Relaxed structures from a DFT study of Cr on B's site in free-standing monolayer h-BN

They can include metastable forms and reference structures, such as a clean host or a free molecule. Learned potentials proposed many of the starting structures, and made any amorphous part.

A slab (B80CrN81, charge +2, net moment 1 μB), relaxed in r2SCAN+rVV10:
162
Lattice="22.4948 0 0 -11.2474 19.4811 0 0 0 16" pbc="T T F"
B 1.25 10.823 7.148
N -1.25 12.266 7.14
N 1.25 12.265 7.134
B 0.001 12.987 7.134
B 2.5 12.986 7.142
N 0 14.431 7.135
N 2.5 14.431 7.15
B 1.249 15.153 7.144
B 9.999 0.001 7.181
B 12.495 0.001 7.179
N 9.997 1.444 7.183
N 12.497 1.444 7.183
B 8.749 2.166 7.21
B 11.248 2.166 7.176
B 13.745 2.165 7.212
N 8.748 3.608 7.2
N 11.247 3.608 7.173
N 13.746 3.608 7.205
B 7.501 4.33 7.224
B 9.998 4.329 7.177
B 12.496 4.33 7.18
B 14.994 4.331 7.233
N 7.498 5.772 7.198
N 9.998 5.772 7.169
N 12.497 5.772 7.173
N 14.996 5.772 7.209
B 6.251 6.494 7.207
B 8.748 6.494 7.176
B 11.248 6.494 7.168
B 13.746 6.493 7.184
B 16.243 6.495 7.22
N -3.751 7.938 7.212
N -1.251 7.937 7.229
N 1.25 7.937 7.224
N 3.75 7.937 7.2
N 6.249 7.936 7.18
N 8.748 7.936 7.171
N 11.247 7.936 7.172
N 13.746 7.936 7.18
N 16.245 7.936 7.193
B -5.001 8.658 7.191
B -2.502 8.66 7.2
B 0 8.66 7.203
B 2.501 8.659 7.19
B 5 8.659 7.177
B 7.499 8.658 7.173
B 9.998 8.656 7.178
B 12.496 8.657 7.183
B 14.996 8.658 7.185
N -4.999 10.101 7.176
N -2.5 10.101 7.166
N 0 10.1 7.161
N 2.5 10.101 7.156
N 4.999 10.1 7.161
N 7.499 10.101 7.179
N 9.998 10.1 7.202
N 12.497 10.1 7.208
N 14.996 10.1 7.193
B -3.749 10.822 7.167
B -1.25 10.822 7.153
B 3.75 10.822 7.153
B 6.249 10.82 7.175
B 8.748 10.82 7.209
B 11.248 10.819 7.231
B 13.746 10.819 7.22
B 16.245 10.82 7.191
N -6.248 12.263 7.213
N -3.749 12.265 7.167
N 3.75 12.265 7.151
N 6.249 12.264 7.194
B -4.998 12.984 7.201
B -2.5 12.987 7.154
B 4.998 12.985 7.182
B 7.497 12.98 7.249
N -4.999 14.429 7.231
N -2.5 14.431 7.163
N 4.999 14.43 7.209
B -3.748 15.151 7.205
B -1.249 15.152 7.15
B 3.749 15.152 7.187
N -3.749 16.595 7.227
N -1.25 16.595 7.16
N 1.25 16.595 7.154
N 3.749 16.596 7.21
B -2.498 17.317 7.194
B 0 17.317 7.156
B 2.498 17.317 7.184
N -2.498 18.76 7.204
N 0 18.76 7.165
N 2.498 18.76 7.198
B 7.505 0.002 7.258
B 14.99 0.002 7.252
N 7.498 1.444 7.258
N 14.996 1.444 7.258
B 6.253 2.167 7.319
B 16.241 2.168 7.325
N 6.25 3.608 7.286
N 16.245 3.609 7.297
B 5.004 4.332 7.318
B 17.49 4.332 7.332
N -2.504 5.779 7.331
N 2.503 5.778 7.321
N 5 5.771 7.255
N 17.494 5.772 7.269
B -3.754 6.5 7.267
B -1.254 6.5 7.307
B 1.253 6.5 7.301
B 3.754 6.498 7.255
N 8.749 12.265 7.256
N 11.248 12.263 7.296
N 13.746 12.264 7.269
B -7.496 12.979 7.267
B 9.998 12.98 7.323
B 12.497 12.98 7.331
N -7.494 14.423 7.331
N 7.496 14.424 7.31
B -6.245 15.145 7.308
B 6.245 15.146 7.284
N 6.245 16.593 7.34
B -4.992 17.316 7.303
B 4.992 17.316 7.285
N -4.992 18.76 7.323
N 4.992 18.76 7.311
B 5.02 0.003 7.431
B 17.475 0.003 7.424
N 5.001 1.444 7.427
N 17.493 1.445 7.431
N 3.752 3.609 7.426
N 18.742 3.61 7.441
B 2.513 4.346 7.431
B 19.981 4.348 7.443
N 0 5.777 7.364
N 9.998 14.426 7.43
N 12.498 14.425 7.441
B 8.74 15.131 7.424
B 13.756 15.13 7.444
N -6.245 16.592 7.365
B 3.759 2.17 7.52
B 18.734 2.172 7.531
B -0.001 4.35 7.505
B 11.248 15.137 7.531
N 8.733 16.574 7.544
B -7.481 17.305 7.505
B 7.482 17.307 7.479
N 7.473 18.757 7.544
N -1.261 3.634 7.574
N 1.26 3.63 7.561
N -8.731 16.571 7.573
N -7.474 18.757 7.56
N 2.507 1.448 7.731
N 19.987 1.45 7.743
N 11.249 16.584 7.744
B 2.56 -0.001 7.785
B -1.28 2.223 7.804
B 1.279 2.218 7.787
B -9.963 17.26 7.803
B 9.965 17.263 7.776
B 8.687 19.479 7.775
N 0 1.599 8.102
N -9.864 18.682 8.097
N 9.866 18.683 8.058
Cr 11.239 19.475 8.866

A slab (B80CrN81, charge +1, net moment 2 μB), relaxed in r2SCAN+rVV10:
162
Lattice="22.4948 0 0 -11.2474 19.4811 0 0 0 16" pbc="T T F"
B 9.999 0.002 7.204
B 12.496 0.002 7.203
N 9.997 1.444 7.208
N 12.498 1.444 7.207
B 8.75 2.167 7.229
B 11.248 2.166 7.203
B 13.745 2.167 7.228
N 8.748 3.608 7.224
N 11.248 3.608 7.201
N 13.747 3.608 7.223
B 7.501 4.331 7.246
B 9.998 4.33 7.206
B 12.497 4.33 7.205
B 14.994 4.331 7.244
N 7.499 5.772 7.226
N 9.998 5.771 7.201
N 12.497 5.771 7.201
N 14.996 5.772 7.225
B 6.252 6.495 7.235
B 8.75 6.493 7.208
B 11.248 6.492 7.199
B 13.745 6.493 7.207
B 16.244 6.495 7.234
N -3.751 7.939 7.231
N 3.751 7.939 7.231
N 6.25 7.936 7.212
N 8.749 7.935 7.204
N 11.248 7.935 7.204
N 13.747 7.935 7.204
N 16.246 7.936 7.211
B -5.001 8.659 7.21
B -2.501 8.661 7.224
B 0 8.662 7.234
B 2.502 8.661 7.224
B 5.002 8.659 7.21
B 7.5 8.656 7.206
B 9.998 8.655 7.21
B 12.497 8.655 7.21
B 14.995 8.656 7.206
N -4.999 10.101 7.197
N -2.5 10.102 7.194
N 0 10.102 7.196
N 2.5 10.102 7.194
N 4.999 10.101 7.197
N 7.499 10.099 7.212
N 9.998 10.099 7.232
N 12.497 10.099 7.232
N 14.996 10.099 7.212
B -6.249 10.819 7.209
B -3.75 10.822 7.191
B -1.25 10.824 7.186
B 1.251 10.824 7.186
B 3.75 10.822 7.19
B 6.249 10.819 7.208
B 8.749 10.818 7.239
B 13.746 10.818 7.239
N -6.248 12.262 7.225
N -3.749 12.266 7.189
N -1.25 12.266 7.174
N 1.25 12.266 7.174
N 3.75 12.266 7.188
N 6.248 12.262 7.224
B -4.998 12.984 7.215
B -2.499 12.987 7.181
B 0 12.988 7.171
B 2.499 12.987 7.18
B 4.998 12.984 7.213
N -4.999 14.429 7.237
N -2.5 14.431 7.187
N 0 14.431 7.171
N 2.5 14.431 7.185
N 4.999 14.429 7.234
B -3.748 15.151 7.217
B -1.249 15.153 7.179
B 1.25 15.153 7.179
B 3.748 15.151 7.214
N -3.749 16.596 7.233
N -1.25 16.596 7.187
N 1.25 16.596 7.186
N 3.75 16.596 7.23
B -2.497 17.318 7.211
B 0 17.317 7.186
B 2.497 17.318 7.209
N -2.499 18.761 7.22
N 0 18.761 7.193
N 2.499 18.761 7.218
B 7.504 0.002 7.262
B 14.991 0.002 7.26
N 7.497 1.444 7.265
N 14.998 1.444 7.263
B 6.252 2.169 7.32
B 16.243 2.169 7.317
N 6.249 3.609 7.298
N 16.246 3.609 7.296
B 5.005 4.334 7.331
B 17.49 4.334 7.33
N -2.503 5.78 7.34
N 2.503 5.78 7.341
N 5 5.773 7.277
N 17.495 5.773 7.276
B -3.755 6.5 7.279
B -1.254 6.503 7.327
B 1.254 6.503 7.327
B 3.755 6.5 7.279
N -1.25 7.939 7.254
N 1.251 7.939 7.255
B 11.248 10.816 7.257
N 8.749 12.262 7.281
N 11.248 12.261 7.317
N 13.746 12.262 7.282
B 7.496 12.977 7.273
B 9.997 12.976 7.345
B 12.498 12.976 7.345
B 14.999 12.977 7.275
N -7.494 14.421 7.327
N 7.495 14.421 7.325
B -6.244 15.145 7.301
B 6.244 15.145 7.299
N -6.246 16.592 7.345
N 6.246 16.592 7.342
B -4.993 17.316 7.293
B 4.993 17.316 7.29
N -4.995 18.761 7.311
N 4.995 18.761 7.308
B 5.017 0.004 7.405
B 17.478 0.004 7.402
N 4.998 1.446 7.41
N 17.497 1.446 7.408
N 3.752 3.611 7.432
N 18.743 3.611 7.431
B -2.512 4.349 7.444
B 2.513 4.349 7.445
N 0 5.78 7.389
N 9.998 14.423 7.447
N 12.497 14.423 7.448
B 8.738 15.127 7.435
B 13.757 15.127 7.437
B 3.758 2.173 7.508
B 18.737 2.173 7.506
B 0 4.354 7.529
B 11.248 15.131 7.541
N 8.73 16.568 7.547
B -7.484 17.305 7.47
B 7.484 17.305 7.467
N -7.481 18.758 7.509
N 7.481 18.758 7.506
N -1.26 3.635 7.583
N 1.26 3.635 7.584
N -8.73 16.568 7.55
B 2.553 0.004 7.719
B 19.943 0.004 7.716
N 2.503 1.452 7.706
N 19.992 1.452 7.704
N 11.247 16.582 7.748
B -1.278 2.223 7.804
B 1.278 2.223 7.805
B -9.96 17.257 7.776
B 9.96 17.258 7.774
N -9.871 18.686 8.012
N 9.871 18.685 8.007
N 0 1.603 8.142
Cr 11.246 19.444 8.829

A slab (B80CrN81, net moment 3 μB), relaxed in r2SCAN+rVV10:
162
Lattice="22.4948 0 0 -11.2474 19.4811 0 0 0 16" pbc="T T F"
B 9.998 4.329 7.145
B 12.498 4.329 7.146
N 7.498 5.771 7.145
N 9.998 5.772 7.117
N 12.497 5.772 7.118
N 14.997 5.771 7.148
B 6.248 6.492 7.142
B 8.748 6.493 7.114
B 11.248 6.494 7.105
B 13.747 6.493 7.115
B 16.247 6.492 7.144
N -3.75 7.937 7.11
N -1.25 7.936 7.125
N 1.25 7.936 7.124
N 3.75 7.936 7.108
N 6.249 7.935 7.095
N 8.748 7.937 7.092
N 11.248 7.937 7.094
N 13.747 7.937 7.093
N 16.246 7.935 7.096
B -4.999 8.658 7.086
B -2.5 8.658 7.094
B 0 8.657 7.1
B 2.5 8.657 7.093
B 5 8.658 7.084
B 7.498 8.658 7.086
B 9.998 8.659 7.095
B 12.497 8.659 7.095
B 14.997 8.658 7.087
N -4.999 10.101 7.063
N -2.5 10.1 7.058
N 0 10.1 7.059
N 2.5 10.1 7.057
N 4.999 10.101 7.062
N 7.499 10.102 7.084
N 9.998 10.102 7.11
N 12.497 10.102 7.11
N 14.996 10.102 7.084
B -6.249 10.822 7.077
B -3.749 10.822 7.058
B -1.25 10.822 7.054
B 1.25 10.822 7.054
B 3.75 10.822 7.057
B 6.249 10.822 7.077
B 8.749 10.825 7.113
B 11.248 10.825 7.135
B 13.746 10.825 7.113
N -6.248 12.265 7.097
N -3.749 12.266 7.064
N -1.25 12.265 7.053
N 1.25 12.265 7.053
N 3.749 12.266 7.064
N 6.249 12.265 7.098
B -4.999 12.987 7.096
B -2.499 12.987 7.069
B 0 12.987 7.062
B 2.5 12.987 7.069
B 4.999 12.987 7.097
N -4.998 14.43 7.137
N -2.499 14.43 7.095
N 0 14.43 7.084
N 2.499 14.43 7.096
N 4.998 14.43 7.139
B -3.748 15.152 7.134
B -1.249 15.152 7.102
B 1.25 15.152 7.102
B 3.748 15.152 7.135
N -1.249 16.595 7.129
N 1.249 16.595 7.13
B 0 17.317 7.137
B 7.502 0.001 7.236
B 9.999 0.001 7.17
B 12.496 0.001 7.17
B 14.993 0.001 7.237
N 7.498 1.444 7.245
N 9.998 1.444 7.176
N 12.498 1.444 7.177
N 14.997 1.444 7.247
B 8.747 2.165 7.198
B 11.248 2.165 7.166
B 13.748 2.165 7.2
N 8.748 3.608 7.178
N 11.248 3.608 7.15
N 13.747 3.608 7.18
B 7.498 4.329 7.193
B 14.997 4.329 7.196
N -2.502 5.777 7.249
N 2.502 5.777 7.246
N 4.999 5.77 7.197
N 17.496 5.77 7.2
B -3.751 6.495 7.183
B -1.25 6.496 7.215
B 1.251 6.496 7.214
B 3.751 6.495 7.18
N 8.749 12.268 7.157
N 11.248 12.267 7.197
N 13.746 12.268 7.156
B -7.497 12.986 7.154
B 7.497 12.986 7.155
B 9.999 12.99 7.23
B 12.496 12.99 7.23
N -7.495 14.426 7.222
N 7.495 14.426 7.224
B -6.246 15.15 7.213
B 6.246 15.15 7.215
N -3.747 16.594 7.173
N 3.747 16.594 7.175
B -4.995 17.316 7.246
B -2.498 17.317 7.161
B 2.498 17.317 7.162
B 4.995 17.316 7.248
N -2.497 18.76 7.183
N 0 18.76 7.154
N 2.498 18.76 7.184
B 6.248 2.165 7.308
B 16.247 2.165 7.311
N 6.249 3.608 7.266
N 16.246 3.608 7.27
B 4.998 4.328 7.286
B 17.497 4.328 7.289
N 0 5.777 7.279
B -8.741 15.142 7.348
B 8.742 15.142 7.349
N -6.243 16.592 7.286
N 6.243 16.592 7.289
N -4.991 18.759 7.284
N 4.992 18.759 7.286
B 5.013 0 7.401
B 17.482 0 7.404
N 5.001 1.445 7.419
N 17.494 1.445 7.422
N 3.751 3.608 7.405
N 18.744 3.608 7.408
B -2.506 4.34 7.386
B 0 4.343 7.444
B 2.506 4.34 7.384
N 9.998 14.43 7.351
N 12.497 14.43 7.35
B -7.486 17.31 7.436
B 7.486 17.31 7.439
B 3.749 2.165 7.523
B 18.746 2.165 7.526
N -1.259 3.633 7.519
N 1.26 3.633 7.517
B 11.248 15.153 7.468
N -8.731 16.574 7.49
N 8.731 16.574 7.493
N -7.471 18.755 7.517
N 7.471 18.755 7.52
N 11.248 16.584 7.716
N 2.508 1.447 7.752
N 19.988 1.447 7.755
B -1.262 2.214 7.798
B 1.262 2.214 7.797
B -9.962 17.279 7.77
B 9.962 17.279 7.771
B -8.699 19.466 7.791
B 8.7 19.466 7.794
N 0 1.616 8.115
N -9.85 18.67 8.098
N 9.851 18.67 8.1
Cr 11.248 19.475 8.947

A slab (B80CrN81, charge +1, net moment 2 μB), relaxed in HSE06:
162
Lattice="22.4557 0 0 -11.2278 19.4472 0 0 0 16" pbc="T T F"
B 7.49 0.003 7.249
B 9.981 0.002 7.17
B 12.475 0.002 7.171
N 7.482 1.442 7.246
N 9.979 1.442 7.167
N 12.477 1.442 7.169
B 8.733 2.163 7.199
B 11.228 2.162 7.163
B 13.722 2.163 7.203
N 8.732 3.602 7.201
N 11.228 3.601 7.169
N 13.724 3.602 7.206
B 7.488 4.323 7.243
B 9.981 4.322 7.185
B 12.475 4.322 7.188
N 7.485 5.762 7.241
N 9.98 5.761 7.199
N 12.475 5.761 7.202
N 14.97 5.762 7.248
B 8.734 6.481 7.224
B 11.228 6.481 7.209
B 13.722 6.481 7.229
N 8.733 7.921 7.243
N 11.228 7.92 7.239
N 13.723 7.921 7.248
N -1.248 12.246 7.23
N 1.248 12.246 7.229
B -2.495 12.965 7.234
B 0 12.966 7.217
B 2.495 12.966 7.231
N -2.496 14.407 7.221
N 0 14.407 7.197
N 2.496 14.407 7.219
B -1.247 15.127 7.197
B 1.248 15.127 7.197
B 3.742 15.125 7.25
N -3.744 16.568 7.249
N -1.248 16.568 7.182
N 1.248 16.568 7.182
N 3.744 16.568 7.248
B -2.494 17.288 7.205
B 0 17.288 7.171
B 2.494 17.288 7.206
N -2.496 18.729 7.198
N 0 18.729 7.16
N 2.496 18.729 7.199
B 14.966 0.003 7.251
N 14.974 1.442 7.251
B 6.241 2.165 7.317
B 16.215 2.166 7.323
N 6.237 3.603 7.303
N 16.219 3.603 7.311
B 14.968 4.323 7.25
N 4.991 5.763 7.321
N 17.464 5.764 7.33
B 3.748 6.49 7.344
B 6.241 6.484 7.272
B 16.215 6.484 7.28
N -3.744 7.926 7.31
N -1.248 7.927 7.345
N 1.248 7.927 7.343
N 3.744 7.926 7.303
N 6.238 7.922 7.265
N 16.217 7.922 7.273
B -4.993 8.644 7.283
B -2.497 8.648 7.307
B 0 8.649 7.32
B 2.497 8.648 7.303
B 4.993 8.644 7.276
B 7.487 8.641 7.26
B 9.981 8.639 7.258
B 12.475 8.639 7.26
B 14.969 8.641 7.267
N -4.991 10.083 7.273
N -2.495 10.085 7.271
N 0 10.086 7.272
N 2.495 10.085 7.268
N 4.991 10.083 7.268
N 7.486 10.081 7.281
N 9.981 10.08 7.301
N 12.475 10.08 7.304
N 14.97 10.081 7.287
B -3.743 10.804 7.265
B -1.248 10.807 7.257
B 1.248 10.807 7.255
B 3.743 10.804 7.26
B 6.238 10.8 7.281
B 8.733 10.797 7.314
B 11.228 10.795 7.335
B 13.722 10.797 7.318
B 16.218 10.8 7.286
N -6.237 12.241 7.305
N -3.743 12.245 7.255
N 3.743 12.245 7.251
N 6.237 12.241 7.3
B -4.989 12.962 7.283
B 4.989 12.962 7.278
N -4.991 14.405 7.293
N 4.991 14.405 7.289
B -3.742 15.125 7.252
B -4.985 17.286 7.316
B 4.985 17.286 7.314
N -4.988 18.729 7.318
N 4.988 18.729 7.319
B 5.008 0.006 7.42
B 17.448 0.006 7.422
N 4.988 1.444 7.42
N 17.468 1.444 7.426
B 4.996 4.327 7.361
B 17.459 4.327 7.369
N -2.499 5.771 7.422
N 2.499 5.771 7.417
B -3.749 6.49 7.351
B -1.251 6.494 7.417
B 1.251 6.494 7.415
N 8.733 12.239 7.367
N 11.228 12.237 7.408
N 13.722 12.239 7.371
B 9.98 12.95 7.435
B 12.476 12.95 7.437
B 7.482 12.952 7.354
B 14.973 12.952 7.359
N -7.481 14.395 7.407
N 7.481 14.395 7.402
B -6.233 15.118 7.363
B 6.234 15.118 7.359
N -6.236 16.564 7.392
N 6.236 16.564 7.388
B 3.753 2.172 7.535
B 18.703 2.172 7.541
N 3.745 3.606 7.473
N 18.71 3.607 7.48
B -2.51 4.343 7.515
B 2.509 4.343 7.51
N 0 5.772 7.482
N 9.98 14.395 7.538
N 12.476 14.395 7.541
B 8.722 15.097 7.515
B 13.734 15.096 7.519
B -7.47 17.275 7.52
B 7.47 17.275 7.516
N -7.47 18.727 7.541
N 7.47 18.727 7.54
B 0 4.35 7.614
B 11.228 15.098 7.629
N -8.714 16.538 7.622
N 8.715 16.539 7.616
B 2.553 0.011 7.741
B 19.904 0.01 7.741
N 2.498 1.452 7.738
N 19.957 1.452 7.743
N -1.258 3.63 7.664
N 1.258 3.629 7.66
N 11.228 16.552 7.82
B -9.942 17.219 7.835
B 9.943 17.221 7.83
B -1.279 2.223 7.868
B 1.279 2.222 7.864
N -9.859 18.658 8.043
N 9.861 18.658 8.033
N 0 1.597 8.221
Cr 11.227 19.394 8.84

A slab (B80CrN81, charge +2, net moment 1 μB), relaxed in HSE06:
162
Lattice="22.4557 0 0 -11.2278 19.4472 0 0 0 16" pbc="T T F"
B 9.982 0 7.188
B 12.474 0 7.19
N 9.979 1.441 7.191
N 12.477 1.441 7.193
B 8.732 2.161 7.217
B 11.228 2.163 7.186
B 13.724 2.161 7.219
N 8.732 3.601 7.212
N 11.228 3.601 7.185
N 13.724 3.601 7.214
B 7.486 4.324 7.24
B 9.982 4.32 7.191
B 12.474 4.32 7.192
B 14.97 4.324 7.242
N 7.485 5.761 7.221
N 9.98 5.761 7.189
N 12.476 5.761 7.19
N 14.971 5.761 7.223
B 6.24 6.482 7.237
B 8.731 6.48 7.2
B 11.228 6.482 7.189
B 13.724 6.48 7.201
B 16.216 6.482 7.238
N -3.743 7.925 7.241
N 3.743 7.925 7.24
N 6.238 7.922 7.214
N 8.733 7.921 7.202
N 11.228 7.921 7.199
N 13.723 7.921 7.202
N 16.218 7.922 7.214
B -4.99 8.643 7.215
B -2.497 8.645 7.233
B 0 8.649 7.245
B 2.497 8.645 7.232
B 4.99 8.643 7.215
B 7.486 8.643 7.208
B 9.982 8.639 7.21
B 12.474 8.639 7.21
B 14.971 8.643 7.208
N -4.99 10.083 7.2
N -2.495 10.085 7.195
N 0 10.085 7.197
N 2.495 10.085 7.195
N 4.99 10.083 7.2
N 7.486 10.082 7.22
N 9.981 10.08 7.242
N 12.475 10.08 7.242
N 14.97 10.082 7.219
B -3.743 10.806 7.191
B -1.246 10.805 7.183
B 1.246 10.805 7.184
B 3.743 10.806 7.192
B 6.239 10.8 7.216
B 16.217 10.8 7.215
N -6.237 12.241 7.236
N -3.743 12.245 7.188
N -1.248 12.246 7.165
N 1.248 12.246 7.166
N 3.743 12.245 7.189
N 6.237 12.241 7.239
B -4.989 12.962 7.22
B -2.497 12.965 7.174
B 0 12.968 7.16
B 2.497 12.965 7.175
B 4.989 12.962 7.222
N -4.991 14.405 7.244
N -2.496 14.407 7.178
N 0 14.407 7.157
N 2.496 14.407 7.18
N 4.991 14.405 7.247
B -3.743 15.127 7.215
B -1.246 15.126 7.166
B 1.246 15.126 7.167
B 3.743 15.127 7.218
N -3.745 16.568 7.231
N -1.248 16.568 7.172
N 1.248 16.568 7.173
N 3.745 16.568 7.234
B -2.496 17.288 7.2
B 0 17.289 7.17
B 2.496 17.287 7.203
N -2.495 18.728 7.208
N 0 18.728 7.176
N 2.495 18.728 7.211
B 7.488 0.003 7.258
B 14.968 0.003 7.261
N 7.482 1.442 7.26
N 14.974 1.442 7.263
B 6.24 2.164 7.322
B 16.216 2.164 7.325
N 6.237 3.603 7.3
N 16.219 3.603 7.303
B 4.993 4.325 7.343
B 17.463 4.325 7.345
N 4.991 5.763 7.287
N 17.465 5.763 7.289
B -3.746 6.489 7.296
B 3.746 6.489 7.294
N -1.248 7.926 7.271
N 1.248 7.926 7.271
B 8.732 10.798 7.252
B 11.228 10.798 7.272
B 13.724 10.798 7.251
N 8.733 12.239 7.305
N 11.228 12.238 7.343
N 13.723 12.239 7.304
B 7.483 12.955 7.297
B 14.973 12.955 7.295
B -6.236 15.12 7.319
B 6.236 15.12 7.322
B -4.986 17.286 7.3
B 4.986 17.286 7.303
N -4.988 18.729 7.316
N 4.989 18.729 7.32
B 5.006 0.006 7.415
B 17.451 0.005 7.418
N 4.988 1.444 7.419
N 17.468 1.444 7.422
N -2.497 5.77 7.369
N 0 5.772 7.424
N 2.498 5.77 7.367
B -1.249 6.491 7.354
B 1.249 6.491 7.354
B 9.981 12.952 7.375
B 12.475 12.951 7.374
N -7.482 14.396 7.353
N 7.482 14.396 7.356
N -6.237 16.565 7.364
N 6.237 16.564 7.366
B 3.75 2.173 7.526
B 18.706 2.172 7.529
N 3.744 3.606 7.454
N 18.712 3.606 7.457
B -2.506 4.34 7.478
B 2.506 4.34 7.476
N 9.98 14.395 7.486
N 12.476 14.395 7.485
B 8.722 15.098 7.472
B 13.734 15.098 7.471
B -7.472 17.276 7.494
B 7.472 17.277 7.495
N -7.473 18.727 7.527
N 7.473 18.727 7.528
N -1.256 3.629 7.629
N 1.256 3.629 7.627
B 0 4.349 7.572
B 11.228 15.099 7.581
N -8.716 16.539 7.586
N 8.716 16.539 7.586
B 2.55 0.013 7.725
B 19.907 0.013 7.726
N 2.497 1.452 7.727
N 19.959 1.452 7.731
B 1.271 2.22 7.848
N 11.228 16.551 7.784
B 9.944 17.221 7.802
B 12.512 17.219 7.804
B -1.271 2.22 7.851
N -9.866 18.658 8.022
N 9.867 18.658 8.017
N 0.001 1.598 8.208
Cr 11.229 19.383 8.843

A slab (B80CrN81, charge -1, net moment 2 μB), relaxed in r2SCAN+rVV10:
162
Lattice="22.4948 0 0 -11.2474 19.4811 0 0 0 16" pbc="T T F"
Cr 0 0 7.004
N 0 1.609 7.941
N -9.854 18.677 7.943
N 9.854 18.677 7.942
N 2.506 1.447 8.31
N 19.989 1.447 8.309
B -1.247 2.203 8.258
B 1.247 2.203 8.258
N 11.248 16.587 8.31
B -9.963 17.3 8.258
B 9.963 17.3 8.258
B -8.716 19.459 8.259
B 8.716 19.459 8.258
B 3.737 2.157 8.541
B 18.758 2.157 8.539
B 11.248 15.166 8.54
N -1.258 3.63 8.562
N 1.258 3.63 8.562
B 0 4.334 8.631
N -8.732 16.576 8.562
N 8.732 16.576 8.562
B -7.494 17.314 8.632
B 7.494 17.314 8.631
N -7.474 18.755 8.563
N 7.475 18.755 8.562
N 4.998 1.443 8.658
N 17.497 1.443 8.656
N 3.749 3.607 8.657
N 18.746 3.607 8.656
B -2.499 4.333 8.679
B 2.499 4.333 8.679
N 9.998 14.431 8.656
N 12.497 14.431 8.656
B -8.744 15.15 8.679
B 8.744 15.15 8.678
B -6.245 19.478 8.68
B 6.245 19.478 8.679
N 7.496 1.443 8.834
N 14.999 1.443 8.833
B 6.24 2.161 8.761
B 16.255 2.161 8.759
N 6.247 3.607 8.785
N 16.248 3.607 8.784
B 4.992 4.323 8.76
B 7.494 4.326 8.841
B 15.001 4.326 8.84
B 17.503 4.323 8.759
N -2.501 5.777 8.807
N 0 5.778 8.788
N 2.501 5.777 8.808
N 4.998 5.77 8.834
N 17.497 5.77 8.833
B -1.249 6.492 8.839
B 1.249 6.492 8.839
B 11.248 10.828 8.84
N 8.749 12.268 8.833
N 11.248 12.267 8.784
N 13.746 12.268 8.833
B 9.999 12.996 8.759
B 12.496 12.996 8.759
N -7.495 14.426 8.807
N 7.495 14.426 8.807
B -6.249 15.153 8.839
B 6.249 15.153 8.838
N -6.244 16.592 8.789
N 6.244 16.592 8.788
B -5 17.316 8.839
B 5 17.316 8.838
N -4.994 18.758 8.809
N 4.994 18.758 8.807
B 7.497 -0.001 8.853
B 9.997 -0.001 8.92
B 12.498 -0.001 8.919
B 14.998 -0.001 8.852
N 9.997 1.443 8.902
N 12.498 1.443 8.902
B 8.744 2.163 8.869
B 11.248 2.163 8.9
B 13.751 2.163 8.868
N 8.747 3.607 8.866
N 11.248 3.607 8.891
N 13.748 3.607 8.866
B 9.996 4.328 8.882
B 12.499 4.328 8.882
N 7.497 5.771 8.866
N 9.997 5.772 8.885
N 12.498 5.772 8.885
N 14.998 5.771 8.866
B -3.747 6.493 8.852
B 3.748 6.493 8.853
B 6.245 6.491 8.869
B 8.746 6.493 8.882
B 11.248 6.494 8.887
B 13.749 6.493 8.882
B 16.25 6.491 8.868
N -3.749 7.938 8.911
N -1.25 7.938 8.915
N 1.25 7.938 8.915
N 3.75 7.938 8.911
N 6.248 7.936 8.902
N 8.748 7.937 8.891
N 11.248 7.937 8.885
N 13.747 7.937 8.891
N 16.247 7.936 8.902
B -4.998 8.658 8.919
B -2.499 8.657 8.933
B 0 8.657 8.937
B 2.499 8.657 8.933
B 4.998 8.658 8.919
B 7.497 8.659 8.899
B 9.998 8.66 8.882
B 12.498 8.66 8.882
B 14.998 8.659 8.899
N -4.999 10.101 8.941
N 4.999 10.101 8.941
N 7.499 10.102 8.901
N 9.998 10.102 8.865
N 12.497 10.102 8.865
N 14.996 10.102 8.901
B -6.248 10.824 8.919
B 6.249 10.824 8.919
B 8.749 10.827 8.868
B 13.746 10.827 8.868
N -6.248 12.265 8.911
N 6.248 12.265 8.911
B -7.498 12.989 8.852
B -4.999 12.988 8.933
B 5 12.988 8.933
B 7.498 12.989 8.852
N -4.998 14.429 8.916
N 4.998 14.43 8.915
B -3.75 15.153 8.938
B 3.751 15.153 8.937
N -3.748 16.594 8.916
N 3.748 16.594 8.915
B -2.501 17.316 8.934
B 2.501 17.316 8.933
N -2.498 18.759 8.912
N 0 18.759 8.941
N 2.499 18.759 8.911
N -2.499 10.101 8.967
N 0 10.102 8.975
N 2.5 10.101 8.967
B -3.749 10.823 8.96
B -1.25 10.822 8.981
B 1.25 10.822 8.981
B 3.749 10.823 8.96
N -3.749 12.266 8.967
N -1.249 12.266 8.994
N 1.25 12.266 8.994
N 3.749 12.266 8.967
B -2.5 12.988 8.981
B 0 12.987 8.996
B 2.5 12.988 8.981
N -2.499 14.43 8.976
N 0 14.43 8.994
N 2.499 14.43 8.975
B -1.25 15.152 8.981
B 1.25 15.152 8.981
N -1.249 16.595 8.967
N 1.25 16.595 8.967
B 0 17.316 8.96
